Relaxed surfaces of Cs2CrO4 (Pnma)

Miller indices refer to the conventional cell with roughly a = 8.4 Å, b = 6.3 Å, c = 11.2 Å. A slab's termination, or an adsorbate's site, needn't be the most stable one. Unless it was free, the lattice is the bulk crystal's, which may come from another functional.

A (001) slab (4 Cr, 8 Cs and 16 O atoms), relaxed in r2SCAN:
28
Lattice="6.2943 0 0 0 8.4542 0 0 0 26.3593" pbc="T T F"
Cs 1.574 3.86 8.287
O 3.376 1.635 8.883
O 6.065 1.635 8.883
O 4.721 3.922 9.357
Cs 4.721 7.18 9.364
Cr 4.721 2.286 9.553
O 1.574 6.489 9.566
O 4.721 1.902 11.16
Cr 1.574 6.184 11.178
O 1.574 4.559 11.426
Cs 1.574 1.39 11.462
O 0.228 6.851 11.853
O 2.919 6.851 11.853
Cs 4.721 4.447 12.589
Cs 4.721 0.22 13.77
O 0.228 2.624 14.507
O 2.919 2.624 14.507
O 1.574 0.332 14.934
Cs 1.574 5.617 14.898
Cr 1.574 1.956 15.181
O 4.721 6.129 15.2
O 1.574 2.262 16.793
Cr 4.721 6.513 16.806
Cs 4.721 2.953 16.995
O 4.721 8.149 17.002
O 3.376 5.862 17.476
O 6.065 5.862 17.476
Cs 1.574 8.087 18.072

A (102) slab (12 Cr, 24 Cs and 48 O atoms), relaxed in r2SCAN:
84
Lattice="6.2943 0 0 0 20.2884 0 0 0 30.502" pbc="T T F"
Cs 1.574 1.269 8.334
O 4.721 1.586 8.596
O 1.574 11.824 8.728
Cs 4.721 4.488 9.003
Cs 4.721 12.836 9.097
O 1.574 9.274 9.599
O 1.574 3.961 9.825
Cr 1.574 10.85 10.034
Cr 4.721 1.026 10.152
Cs 4.721 8.689 10.212
O 3.377 15.485 10.277
O 6.064 15.485 10.277
O 3.363 0.143 10.417
O 6.078 0.143 10.417
O 0.215 6.125 10.686
O 2.932 6.125 10.686
Cr 1.574 5.225 10.892
O 0.213 11.15 10.935
O 2.934 11.15 10.935
Cs 1.574 17.784 10.951
O 4.721 2.323 11.161
Cr 4.721 15.616 11.203
O 4.721 17.034 12.034
Cs 1.574 13.84 12.21
O 4.721 14.349 12.271
Cs 1.574 1.72 12.382
O 1.574 4.657 12.433
Cs 1.574 8.429 12.803
Cs 4.721 4.855 13.051
O 4.721 8.546 13.257
Cs 4.721 11.535 13.508
O 1.574 19.159 13.621
Cs 4.721 19.647 13.568
O 1.574 16.496 14.008
O 1.574 11.01 14.651
Cr 1.574 17.956 14.746
O 3.375 2.192 14.819
O 6.066 2.192 14.819
Cr 4.721 8.008 14.818
Cs 4.721 15.689 14.867
O 3.376 7.095 15.059
O 6.065 7.095 15.059
O 0.229 13.194 15.443
O 2.918 13.194 15.443
Cs 1.574 4.599 15.635
Cr 1.574 12.281 15.684
O 0.228 18.096 15.683
O 2.919 18.096 15.683
Cr 4.721 2.332 15.756
O 4.721 9.279 15.851
O 4.721 3.793 16.494
Cs 1.574 0.642 16.934
O 4.721 1.129 16.881
Cs 1.574 8.753 16.994
O 1.574 11.743 17.245
Cs 1.574 15.433 17.451
Cs 4.721 11.86 17.699
O 4.721 15.631 18.069
Cs 4.721 18.568 18.12
O 1.574 5.939 18.231
Cs 4.721 6.448 18.292
O 1.574 3.255 18.468
Cr 1.574 4.673 19.299
O 1.574 17.965 19.341
Cs 4.721 2.505 19.551
O 3.36 9.139 19.567
O 6.081 9.139 19.567
Cr 4.721 15.063 19.61
O 3.362 14.163 19.816
O 6.079 14.163 19.816
O 0.216 20.145 20.086
O 2.931 20.145 20.086
O 0.23 4.803 20.225
O 2.917 4.803 20.225
Cs 1.574 11.6 20.29
Cr 1.574 19.262 20.35
Cr 4.721 9.438 20.468
O 4.721 16.327 20.677
O 4.721 11.014 20.903
Cs 1.574 7.452 21.405
Cs 1.574 15.801 21.499
O 4.721 8.465 21.774
O 1.574 18.703 21.906
Cs 4.721 19.02 22.168

A (010) slab (8 Cr, 16 Cs and 32 O atoms), relaxed in r2SCAN:
56
Lattice="8.4542 0 0 0 11.2126 0 0 0 28.5135" pbc="T T F"
O 5.679 7.113 8.41
O 1.452 9.706 8.41
Cs 2.697 6.984 9.438
Cs 6.924 9.835 9.438
O 1.678 0.843 9.718
Cs 4.284 2.184 9.657
Cs 0.057 3.422 9.657
O 5.905 4.763 9.718
Cr 6.339 6.357 9.686
O 7.981 6.478 9.664
O 3.754 10.341 9.664
Cr 2.112 10.462 9.686
O 5.778 7.088 11.062
O 1.551 9.731 11.062
O 6.766 1.504 11.15
O 2.539 4.102 11.15
Cr 6.21 0.852 12.557
O 4.58 1.012 12.617
O 0.352 4.594 12.617
Cr 1.983 4.754 12.557
O 2.394 6.346 12.607
O 6.621 10.473 12.607
Cs 8.242 7.776 12.719
Cs 4.015 9.043 12.719
Cs 1.401 1.026 12.786
Cs 5.628 4.58 12.786
O 6.879 1.618 13.848
O 2.651 3.988 13.848
O 5.803 7.225 14.665
O 1.576 9.594 14.665
Cs 2.827 6.632 15.727
Cs 7.054 10.187 15.727
Cs 4.439 2.17 15.795
Cs 0.212 3.436 15.795
O 1.833 0.739 15.907
O 6.06 4.867 15.907
O 8.102 6.619 15.896
O 3.875 10.2 15.896
Cr 6.471 6.458 15.957
Cr 2.244 10.361 15.957
O 5.915 7.11 17.363
O 1.688 9.709 17.363
O 6.904 1.482 17.451
O 2.677 4.124 17.451
Cr 6.342 0.751 18.828
O 4.7 0.872 18.85
O 0.473 4.735 18.85
Cr 2.115 4.856 18.828
O 2.55 6.45 18.796
O 6.777 10.369 18.796
Cs 8.397 7.79 18.856
Cs 4.17 9.029 18.856
Cs 1.53 1.377 19.075
Cs 5.757 4.229 19.075
O 7.002 1.506 20.103
O 2.775 4.1 20.103

A (111) slab (12 Cr, 24 Cs and 48 O atoms), relaxed in r2SCAN with the first 32 atoms held:
84
Lattice="10.54 0 0 3.7588 12.2968 0 0 0 30.1119" pbc="T T F"
Cs 11.953 5.589 12.572
Cs 3.555 2.021 12.715
Cs 7.721 4.197 12.794
Cs 9.863 0.629 12.936
O 6.822 1.143 13.146
Cs 10.704 10.008 13.543
O 9.453 7.062 13.657
O 6.862 7.756 13.694
O 10.253 3.401 14.502
O 3.431 10.267 14.486
Cr 8.175 7.434 14.621
O 2.718 7.688 14.583
Cs 6.473 10.765 14.731
Cr 6.492 1.226 14.755
O 1.409 1.365 14.97
O 2.304 3.889 14.997
O 5.214 0.257 15.115
O 6.108 2.78 15.142
Cr 1.026 2.92 15.357
Cs 4.804 5.677 15.38
O 8.559 8.754 15.529
Cr 3.101 9.008 15.491
O 7.805 0.744 15.61
O 7.845 6.175 15.626
O 4.414 8.687 16.418
O 12.363 9.381 16.455
Cs 11.112 6.434 16.569
O 11.236 3.002 16.965
Cs 8.194 3.516 17.176
Cs 14.095 12.245 17.318
Cs 3.963 2.125 17.397
Cs 9.863 10.853 17.54
O 10.85 3.261 8.461
Cs 11.714 6.368 8.493
Cs 3.144 2.684 8.569
O 12.985 9.234 8.881
Cs 3.967 11.87 9.102
O 10.43 9.91 9.294
O 3.421 0.148 9.921
O 3.492 5.361 9.89
Cr 10.372 3.26 10.036
Cr 11.845 9.555 10.011
O 6.435 9.858 10.023
Cs 6.452 0.565 10.217
O 9.163 2.178 10.293
O 5.238 3.409 10.464
O 9.919 4.784 10.471
O 6.044 5.987 10.553
Cr 4.805 4.963 10.809
Cs 8.471 7.808 10.78
O 1.133 2.816 10.943
O 12.35 10.847 10.919
Cr 6.87 11.157 10.909
O 11.631 8.229 10.977
O 8.188 10.816 11.825
Cs 4.347 8.477 11.875
O 5.599 11.533 11.889
O 4.386 5.036 12.399
O 6.89 11.407 17.713
O 5.678 4.909 18.223
Cs 6.929 7.965 18.237
O 3.088 5.626 18.287
O 10.185 8.213 19.135
O 6.384 1.33 19.169
Cr 4.406 5.285 19.203
O 9.467 5.595 19.193
Cs 2.805 8.634 19.332
Cr 6.471 11.479 19.303
O 2.28 0.737 19.648
O 5.232 10.455 19.559
O 11.897 11.658 19.641
O 8.895 1.968 19.818
Cs 11.606 3.581 19.895
Cr 7.686 0.886 20.076
O 4.842 6.585 20.089
Cr 9.971 6.887 20.101
O 4.096 3.998 20.191
O 7.784 11.082 20.222
O 11.387 6.533 20.818
Cs 7.309 4.572 21.01
O 8.832 7.209 21.231
Cs 4.373 1.462 21.543
Cs 10.102 10.075 21.619
O 7.208 0.885 21.651
